Relaxed point defects in In4GeS4 (Pa-3)

Each is one defect in a periodic cell, named by the atoms that it adds and removes. Nearby atoms may have rearranged, and its site needn't be the most stable one. Unless it was free, the lattice is the bulk crystal's, which may come from another functional.

Bi in place of one S atom (BiGe8In32S31, charge -1), loosely relaxed in r2SCAN:
72
Lattice="12.3045 0 0 0 12.3045 0 0 0 12.3045" pbc="T T T"
In 11.588 2.783 0.438
In 6.913 8.93 0.434
In 8.948 5.735 0.739
In 9.552 11.87 0.729
S 9.192 2.093 0.922
S 11.38 5.223 0.938
S 7.109 11.37 0.925
S 9.283 8.252 0.981
Ge 1.209 1.202 1.292
Ge 4.956 7.404 1.259
S 5.205 3.02 2.073
Bi 0.64 8.676 2.188
In 2.743 2.747 2.742
In 5.751 5.398 2.741
In 3.426 8.872 2.811
In 0.397 11.459 2.791
S 2.091 5.201 3.039
S 4.109 11.346 3.035
S 8.265 5.197 3.113
S 10.123 11.447 3.164
In 8.918 2.741 3.375
In 11.865 5.456 3.382
In 9.568 8.962 3.444
In 6.615 11.563 3.364
S 11.357 3.058 4.052
S 7.098 9.182 4.07
Ge 7.4 1.247 4.894
Ge 11.063 7.421 4.97
S 3.046 2.098 5.199
S 5.239 5.204 5.18
S 3.222 8.226 5.329
S 0.958 11.399 5.268
In 2.811 5.724 5.405
In 3.388 11.885 5.388
In 5.422 2.779 5.705
In 0.81 8.945 5.709
In 11.545 3.388 6.565
In 6.875 9.532 6.582
In 8.911 0.445 6.887
In 9.511 6.591 6.927
S 11.342 0.959 7.072
S 9.17 4.07 7.116
S 7.076 7.102 7.105
S 9.256 10.229 7.081
Ge 1.245 4.892 7.339
Ge 4.903 11.08 7.378
S 5.198 3.126 8.226
S 0.944 9.281 8.231
In 0.436 6.879 8.838
In 5.691 0.746 8.928
In 2.744 3.423 8.904
In 3.396 9.557 8.879
S 2.072 0.978 9.194
S 4.081 7.112 9.192
S 8.21 0.957 9.265
S 10.226 7.115 9.295
In 11.851 0.773 9.506
In 6.588 6.902 9.538
In 9.551 9.571 9.534
In 8.905 3.402 9.567
S 11.36 3.149 10.22
S 7.106 9.278 10.218
Ge 11.072 11.085 11.01
Ge 7.397 4.923 11.072
S 0.969 7.065 11.229
S 3.128 10.237 11.314
S 5.187 0.954 11.36
S 3.047 4.091 11.351
In 2.744 0.445 11.583
In 3.39 6.622 11.581
In 0.738 9.528 11.781
In 5.414 3.382 11.866

Bi in place of one S atom (BiGe8In32S31, charge +1), loosely relaxed in r2SCAN:
72
Lattice="12.3045 0 0 0 12.3045 0 0 0 12.3045" pbc="T T T"
In 6.871 8.982 0.303
In 11.618 2.791 0.435
In 9.052 5.731 0.64
In 9.555 11.889 0.708
S 9.232 2.1 0.925
S 11.475 5.223 0.94
S 9.246 8.256 0.85
S 7.13 11.379 0.882
Ge 4.871 7.527 1.125
Ge 1.304 1.319 1.308
S 0.927 9.241 2.085
S 5.277 3.216 2.18
In 5.923 5.66 2.603
In 3.373 8.957 2.743
In 2.834 2.839 2.836
In 0.435 11.627 2.776
S 8.393 5.231 3.031
S 4.072 11.411 3.034
S 10.217 11.352 3.088
S 2.193 5.286 3.225
In 9.53 8.902 3.307
In 6.585 11.552 3.305
In 8.955 2.754 3.374
In 11.948 5.438 3.38
S 7.063 9.152 3.994
S 11.409 3.058 4.064
Ge 11.058 7.44 4.845
Ge 7.524 1.137 4.867
S 3.028 8.407 5.222
S 0.94 11.499 5.21
S 3.215 2.195 5.278
Bi 5.433 5.462 5.447
In 3.386 11.953 5.413
In 2.589 5.946 5.676
In 0.636 9.076 5.723
In 5.668 2.636 5.917
In 6.79 9.547 6.483
In 11.532 3.31 6.58
In 9.538 6.495 6.781
In 8.966 0.307 6.873
S 6.97 6.977 6.962
S 9.211 10.078 7.039
S 11.365 0.887 7.123
S 9.134 4.008 7.063
Ge 4.842 11.064 7.418
Ge 1.119 4.863 7.529
S 0.853 9.246 8.252
S 5.232 3.032 8.393
In 2.756 3.38 8.948
In 3.311 9.538 8.892
In 0.301 6.873 8.976
In 5.719 0.64 9.055
S 4.004 7.071 9.134
S 2.095 0.937 9.231
S 8.245 0.859 9.248
S 10.072 7.045 9.201
In 8.895 3.316 9.532
In 6.496 6.8 9.536
In 9.519 9.522 9.514
In 11.882 0.726 9.551
S 7.045 9.217 10.075
S 11.349 3.105 10.218
Ge 11.038 11.036 11.025
Ge 7.424 4.853 11.055
S 3.098 10.225 11.346
S 3.045 4.077 11.4
S 0.896 7.127 11.369
S 5.206 0.943 11.48
In 3.319 6.59 11.533
In 2.777 0.442 11.62
In 5.424 3.385 11.937
In 0.721 9.556 11.873

Bi in place of one S atom (BiGe8In32S31, charge +3), loosely relaxed in r2SCAN:
72
Lattice="12.3045 0 0 0 12.3045 0 0 0 12.3045" pbc="T T T"
In 11.587 2.759 0.355
In 6.913 8.916 0.45
In 9.521 11.868 0.686
S 11.326 5.201 0.833
In 8.888 5.727 0.773
S 9.2 2.083 0.859
S 9.304 8.229 0.94
S 7.075 11.367 0.859
Ge 1.261 1.238 1.196
Ge 4.97 7.347 1.344
S 0.956 9.168 2.126
S 5.225 3.074 2.174
In 2.746 2.755 2.711
In 3.417 8.921 2.729
In 0.443 11.568 2.734
S 2.095 5.231 2.948
S 4.087 11.364 3.035
In 5.77 5.412 3.065
S 10.228 11.368 3.082
S 8.315 5.174 3.191
In 11.805 5.389 3.217
In 9.001 2.71 3.303
In 6.598 11.503 3.283
In 9.608 8.928 3.364
S 11.431 3.026 4.023
S 7.131 9.129 4.038
Ge 7.601 1.093 4.792
Ge 11.157 7.388 4.861
S 3.103 2.192 5.181
S 3.203 8.106 5.223
S 0.975 11.389 5.182
In 1.886 5.902 5.312
In 3.382 11.952 5.381
In 5.569 2.581 5.471
In 0.777 9.008 5.782
Bi 4.956 5.682 6.331
In 11.477 3.264 6.549
In 6.851 9.601 6.506
In 9.634 6.47 6.816
In 8.991 0.336 6.885
S 11.406 0.847 7.065
S 9.111 4.016 7.05
S 7.059 7.047 7.079
S 9.242 10.112 7.086
Ge 4.84 11.072 7.371
Ge 1.049 4.825 7.547
S 5.249 3.41 7.975
S 0.948 9.243 8.278
In 5.785 0.716 8.878
In 2.802 3.409 8.907
In 0.362 6.892 9.028
In 3.395 9.572 8.979
S 2.172 0.958 9.138
S 8.252 0.953 9.214
S 10.134 7.057 9.226
S 4.09 7.123 9.275
In 11.941 0.708 9.505
In 8.951 3.402 9.543
In 9.544 9.531 9.566
In 6.599 6.898 9.651
S 11.407 3.106 10.143
S 7.082 9.278 10.215
Ge 11.092 11.043 11.043
Ge 7.435 4.88 11.081
S 5.251 1.038 11.268
S 3.064 4.052 11.352
S 0.956 7.103 11.421
S 3.156 10.23 11.409
In 2.833 0.448 11.542
In 3.377 6.556 11.673
In 0.762 9.536 11.912
In 5.448 3.433 11.952

Bi in place of one S atom (BiGe8In32S31, atomic moments summing to 0.7 μB), loosely relaxed in r2SCAN:
72
Lattice="12.3045 0 0 0 12.3045 0 0 0 12.3045" pbc="T T T"
In 11.57 2.772 0.422
In 6.9 8.929 0.44
In 8.947 5.726 0.739
In 9.506 11.889 0.748
S 9.18 2.1 0.936
S 11.381 5.205 0.94
S 7.082 11.368 0.938
S 9.277 8.246 0.955
Ge 1.234 1.236 1.254
Ge 4.951 7.399 1.285
S 5.214 3.015 2.084
Bi 0.658 8.554 2.096
In 0.466 11.437 2.661
In 2.759 2.733 2.763
In 5.751 5.39 2.765
In 3.444 8.854 2.882
S 2.094 5.181 3.068
S 8.269 5.207 3.121
S 4.088 11.331 3.058
S 10.208 11.387 3.113
In 8.912 2.751 3.39
In 11.87 5.391 3.385
In 9.541 8.935 3.415
In 6.591 11.563 3.376
S 11.364 3.021 4.059
S 7.096 9.179 4.069
Ge 7.402 1.241 4.899
Ge 11.093 7.412 4.915
S 3.039 2.088 5.219
S 5.245 5.194 5.202
S 0.939 11.341 5.159
In 2.816 5.703 5.437
S 3.221 8.215 5.372
In 3.36 11.88 5.413
In 5.423 2.768 5.718
In 0.813 8.924 5.756
In 11.562 3.381 6.571
In 6.867 9.534 6.58
In 8.934 0.445 6.876
In 9.529 6.613 6.911
S 11.375 0.943 7.054
S 9.192 4.09 7.094
S 7.09 7.106 7.1
S 9.253 10.226 7.067
Ge 1.249 4.893 7.382
Ge 4.9 11.084 7.392
S 5.212 3.132 8.237
S 0.953 9.285 8.271
In 5.719 0.754 8.924
In 2.765 3.422 8.918
In 0.433 6.88 8.901
In 3.422 9.56 8.917
S 2.079 0.976 9.187
S 4.068 7.111 9.213
S 8.238 0.974 9.251
S 10.224 7.133 9.288
In 11.863 0.814 9.488
In 8.901 3.427 9.546
In 6.584 6.896 9.533
In 9.503 9.574 9.513
S 11.358 3.175 10.211
S 7.073 9.279 10.221
Ge 10.953 11.168 10.975
Ge 7.394 4.925 11.073
S 0.96 7.156 11.332
S 5.209 0.963 11.354
S 3.036 4.101 11.368
S 3.088 10.253 11.364
In 2.774 0.479 11.571
In 3.399 6.624 11.605
In 0.66 9.652 11.603
In 5.413 3.391 11.877

Bi in place of one S atom (BiGe8In32S31, charge +2, atomic moments summing to 0.7 μB), loosely relaxed in r2SCAN:
72
Lattice="12.3045 0 0 0 12.3045 0 0 0 12.3045" pbc="T T T"
In 6.882 8.946 0.344
In 11.62 2.794 0.413
In 9.043 5.736 0.658
In 9.523 11.89 0.693
S 9.226 2.108 0.896
S 11.46 5.221 0.95
S 9.257 8.256 0.873
S 7.086 11.37 0.851
Ge 4.841 7.513 1.193
Ge 1.298 1.309 1.284
S 0.905 9.238 2.101
S 5.281 3.15 2.152
In 5.907 5.558 2.63
In 2.822 2.839 2.795
In 3.339 8.978 2.769
In 0.408 11.632 2.763
S 4.061 11.425 3.034
S 8.373 5.227 3.068
S 10.192 11.369 3.079
S 2.217 5.299 3.21
In 9 2.763 3.338
In 9.535 8.914 3.328
In 6.572 11.522 3.273
In 11.962 5.455 3.379
S 7.054 9.134 3.993
S 11.434 3.068 4.056
Ge 7.621 1.077 4.801
Ge 11.075 7.453 4.856
S 3.048 8.4 5.244
S 0.928 11.505 5.198
S 3.23 2.231 5.251
In 3.362 11.957 5.41
Bi 5.395 5.43 5.613
In 2.514 5.959 5.662
In 5.691 2.461 5.835
In 0.647 9.088 5.752
In 6.772 9.57 6.473
In 11.517 3.316 6.572
In 9.561 6.499 6.793
In 9 0.299 6.883
S 9.121 4.015 7.048
S 6.98 6.991 6.982
S 11.388 0.894 7.119
S 9.189 10.073 7.055
Ge 4.824 11.079 7.415
Ge 1.092 4.868 7.549
S 5.238 3.118 8.28
S 0.863 9.262 8.274
In 2.754 3.383 8.937
In 3.32 9.548 8.925
In 5.733 0.686 8.993
In 0.301 6.891 8.999
S 2.119 0.934 9.224
S 8.245 0.889 9.223
S 10.072 7.048 9.215
S 4.006 7.083 9.17
In 11.901 0.727 9.549
In 8.92 3.342 9.522
In 9.502 9.52 9.535
In 6.498 6.812 9.557
S 7.029 9.217 10.116
S 11.371 3.115 10.2
Ge 11.033 11.045 11.025
Ge 7.443 4.864 11.053
S 5.231 0.969 11.407
S 3.059 4.062 11.388
S 0.889 7.127 11.394
S 3.11 10.214 11.382
In 2.803 0.437 11.617
In 3.305 6.572 11.562
In 5.446 3.398 11.915
In 0.714 9.559 11.886
